Relaxed crystal structures

Pd4Ag3H3 (R-3m), relaxed in r2SCAN+rVV10:
{"group": "R-3m", "cell": {"a": 2.876, "c": 48.925}, "sites": [["Ag", "3a", 0, 0, 0], ["Ag", "6c", 0, 0, 0.2854], ["Pd", "6c", 0, 0, 0.1429], ["Pd", "6c", 0, 0, 0.4283], ["H", "3b", 0, 0, 0.5], ["H", "6c", 0, 0, 0.2199]]}

YAg3Pd3O8 (R-3m), relaxed in r2SCAN+rVV10:
{"group": "R-3m", "cell": {"a": 6.913, "c": 16.748}, "sites": [["Y", "3a", 0, 0, 0], ["Ag", "9e", 0.5, 0, 0], ["Pd", "9d", 0.5, 0, 0.5], ["O", "6c", 0, 0, 0.1425], ["O", "18h", 0.8173, 0.1827, 0.0492]]}

Pd4Cu3H3 (I4mm), relaxed in r2SCAN+rVV10:
{"group": "I4mm", "cell": {"a": 2.809, "c": 25.603}, "sites": [["Pd", "2a", 0, 0, 0], ["Pd", "2a", 0, 0, 0.1415], ["Pd", "2a", 0, 0, 0.2776], ["Pd", "2a", 0, 0, 0.4118], ["Cu", "2a", 0, 0, 0.5699], ["Cu", "2a", 0, 0, 0.7133], ["Cu", "2a", 0, 0, 0.842], ["H", "2a", 0, 0, 0.4981], ["H", "2a", 0, 0, 0.6413], ["H", "2a", 0, 0, 0.9136]]}

Pd4Cu3H3 (I4mm), relaxed in r2SCAN+rVV10:
{"group": "I4mm", "cell": {"a": 2.847, "c": 24.731}, "sites": [["Pd", "2a", 0, 0, 0], ["Pd", "2a", 0, 0, 0.5874], ["Pd", "2a", 0, 0, 0.1748], ["Pd", "2a", 0, 0, 0.3096], ["Cu", "2a", 0, 0, 0.7446], ["Cu", "2a", 0, 0, 0.8743], ["Cu", "2a", 0, 0, 0.4298], ["H", "2a", 0, 0, 0.5078], ["H", "2a", 0, 0, 0.0894], ["H", "2a", 0, 0, 0.6687]]}

Pd4Cu2AgH3 (I4mm), relaxed in r2SCAN+rVV10:
{"group": "I4mm", "cell": {"a": 2.811, "c": 26.915}, "sites": [["Pd", "2a", 0, 0, 0], ["Pd", "2a", 0, 0, 0.1335], ["Pd", "2a", 0, 0, 0.2889], ["Pd", "2a", 0, 0, 0.416], ["Cu", "2a", 0, 0, 0.5661], ["Ag", "2a", 0, 0, 0.7149], ["Cu", "2a", 0, 0, 0.8497], ["H", "2a", 0, 0, 0.4975], ["H", "2a", 0, 0, 0.6329], ["H", "2a", 0, 0, 0.9179]]}

NiPd3Cu3H3 (I4mm), relaxed in r2SCAN+rVV10:
{"group": "I4mm", "cell": {"a": 2.794, "c": 24.593}, "sites": [["Pd", "2a", 0, 0, 0], ["Ni", "2a", 0, 0, 0.58], ["Pd", "2a", 0, 0, 0.1596], ["Pd", "2a", 0, 0, 0.3003], ["Cu", "2a", 0, 0, 0.7328], ["Cu", "2a", 0, 0, 0.8679], ["Cu", "2a", 0, 0, 0.4264], ["H", "2a", 0, 0, 0.5104], ["H", "2a", 0, 0, 0.0802], ["H", "2a", 0, 0, 0.651]]}

Pd4Cu3H3 (R3), relaxed in r2SCAN+rVV10:
{"group": "R3", "cell": {"a": 7.257, "c": 6.695}, "sites": [["Pd", "3a", 0, 0, 0], ["Pd", "9b", 0.5742, 0.716, 0.0262], ["Cu", "9b", 0.4349, 0.2863, 0.0181], ["H", "9b", 0.4264, 0.2709, 0.5171]]}

Pd5CuZnH3 (I4mm), relaxed in r2SCAN+rVV10:
{"group": "I4mm", "cell": {"a": 2.863, "c": 25.67}, "sites": [["Zn", "2a", 0, 0, 0], ["Pd", "2a", 0, 0, 0.5614], ["Pd", "2a", 0, 0, 0.1413], ["Pd", "2a", 0, 0, 0.7245], ["Cu", "2a", 0, 0, 0.2908], ["Pd", "2a", 0, 0, 0.8576], ["Pd", "2a", 0, 0, 0.4386], ["H", "2a", 0, 0, 0.6347], ["H", "2a", 0, 0, 0.2171], ["H", "2a", 0, 0, 0.3644]]}

Pd4Cu2AgH3 (I4mm), relaxed in r2SCAN+rVV10:
{"group": "I4mm", "cell": {"a": 2.894, "c": 25.719}, "sites": [["Pd", "2a", 0, 0, 0], ["Pd", "2a", 0, 0, 0.1308], ["Pd", "2a", 0, 0, 0.2879], ["Pd", "2a", 0, 0, 0.4111], ["Cu", "2a", 0, 0, 0.5641], ["Ag", "2a", 0, 0, 0.7135], ["Cu", "2a", 0, 0, 0.8469], ["H", "2a", 0, 0, 0.6326], ["H", "4b", 0, 0.5, 0.4549]]}
